Relaxed point defects in Ni2GaSi3 (C2221)

Each is one defect in a periodic cell, named by the atoms that it adds and removes. Nearby atoms may have rearranged, and its site needn't be the most stable one. Unless it was free, the lattice is the bulk crystal's, which may come from another functional.

One interstitial He atom (Ga4HeNi8Si12), relaxed in r2SCAN with the lattice free:
25
Lattice="2.7457 -5.265 0.0066 10.9937 -10.5312 5.5148 -21.9698 21.0578 -0.0438" pbc="T T T"
Si -14.579 13.363 0.438
Si -3.564 2.643 0.487
Ni 2.796 -3.82 1.335
Ni -5.427 3.872 1.325
Ni -8.222 6.699 1.339
He -13.689 11.598 1.32
Ni -16.483 14.375 1.324
Si 0.879 -2.618 2.198
Si -10.075 8.108 2.201
Si 4.081 -5.284 2.742
Ga -1.359 0.039 2.704
Si -6.87 5.312 2.714
Ga -12.313 10.491 2.741
Si 6.379 -7.925 3.245
Si -4.615 2.636 3.223
Ni 8.287 -9.095 4.084
Ni 0.037 -1.406 4.059
Ni -2.723 1.437 4.102
Ni -10.959 9.099 4.107
Si -9.054 7.882 4.93
Si 1.932 -2.644 4.96
Si -1.266 0.004 5.418
Ga -6.846 5.246 5.418
Si 9.693 -10.502 5.483
Ga 4.199 -5.248 5.463
